Orthorhombic TiAgGa from first principles

TiAgGa was built from ScAgGa (Imm2; itself a constructed crystal) by replacing Sc by Ti.

How was it computed?
r2SCAN: meta-GGA DFT (our DFT code), gave the structure
HSE06: hybrid DFT (our DFT code), relaxed for itself

Computing times, on virtual CPUs of a shared AMD EPYC server
Method | k-points | One run
r2SCAN (our DFT code) | 10×10×10 | 91 s on 1 CPU
r2SCAN+SOC (our DFT code) | 10×10×10 | 2.1 min on 2 CPUs
MS-B86bl (VASP) | 10×10×10 | not given
HSE03 (our DFT code) | 8×8×8 | 41 s on 8 CPUs
HSE06 (our DFT code) | 8×8×8 | 43 s on 8 CPUs
PBEsol+DMFT (w2dynamics) | 16×12×12 | not given
One run is the wall time to compute the 6-atom cell from scratch, at fixed geometry with those k-points, plus any analysis of its bands, orbitals and charges, which differs between methods. DMFT's k-points and times are for primitive cells, which can have fewer atoms, and one run covers its bands and all the iterations of its loop.

To within 0.02 Å, the relaxed crystal has the higher symmetry P-6m2. In a test of crystals so near a higher symmetry, about one in twenty had stopped over 1 meV per atom short of its minimum. The plasma energy is the unscreened one, from the bands' slopes on the Fermi surface, which was sampled on a fine grid of its own, and not on the k-mesh. It is not the plasmon's energy, which is shifted by transitions between bands. Among metals that have been measured, Drude fits to optical data mostly come within 10% of such values for simple and noble metals. They are up to about 40% lower for transition metals and their compounds, and lower still for strongly correlated ones. The mean over directions is a root mean square. The resistivity is only the part that phonons cause in a perfect, ordered crystal, by the Boltzmann equation with harmonic phonons and no thermal expansion. In tests, half of 74 compounds measured 1.1 to 2 times r2SCAN's value, or 1.2 to 2.1 times PBEsol's, in part from their defects. A quarter measured more, carbides often several times as much, and a few about a third less than was computed. The mean over directions is the inverse of the mean conductivity, and is near a polycrystal's value. HSE06 tends to make a metal's bands too wide and its moments too large, so a GGA is often nearer to measurement.

Where are the atoms?
The crystal is orthorhombic (Amm2). Its 6-atom cell in fractional coordinates:
a, b, c = 5.282, 5.282, 5.282 Å; α, β, γ = 130.62°, 113.25°, 87.37°
Ti 0.9783 0.9783 0
Ti 0.4783 0.9783 0.5
Ga 0.5615 0.3115 0.25
Ga 0.0615 0.3115 0.75
Ag 0.8949 0.6449 0.25
Ag 0.3949 0.6449 0.75

What does the calculation predict?
Method | Formation energy (eV/atom) | Volume per atom (Å³) | Resistivity from phonons at 300 K (mean over directions), in μΩ cm | Drude plasma energy (mean over directions), in eV
r2SCAN | −0.201 | 16.32 | 34.6 | 3.68
HSE06 | −0.181 | 16.39 | n/a | n/a

It has no band gap in r2SCAN, and the states at the Fermi level are mainly Ti d. It has none in HSE03 or HSE06 either. Dynamical mean-field theory (PBEsol+DMFT in w2dynamics; U = 3.7 eV and J = 0.57 eV on Ti d) describes the paramagnet at 600 K. Such results depend on U and J. The paramagnet is a Fermi liquid. It has a mass enhancement of 1.3 and no large unscreened d moment.

What is known of its stability?
At 0 K, r2SCAN finds no imaginary vibration in a supercell of 240 atoms.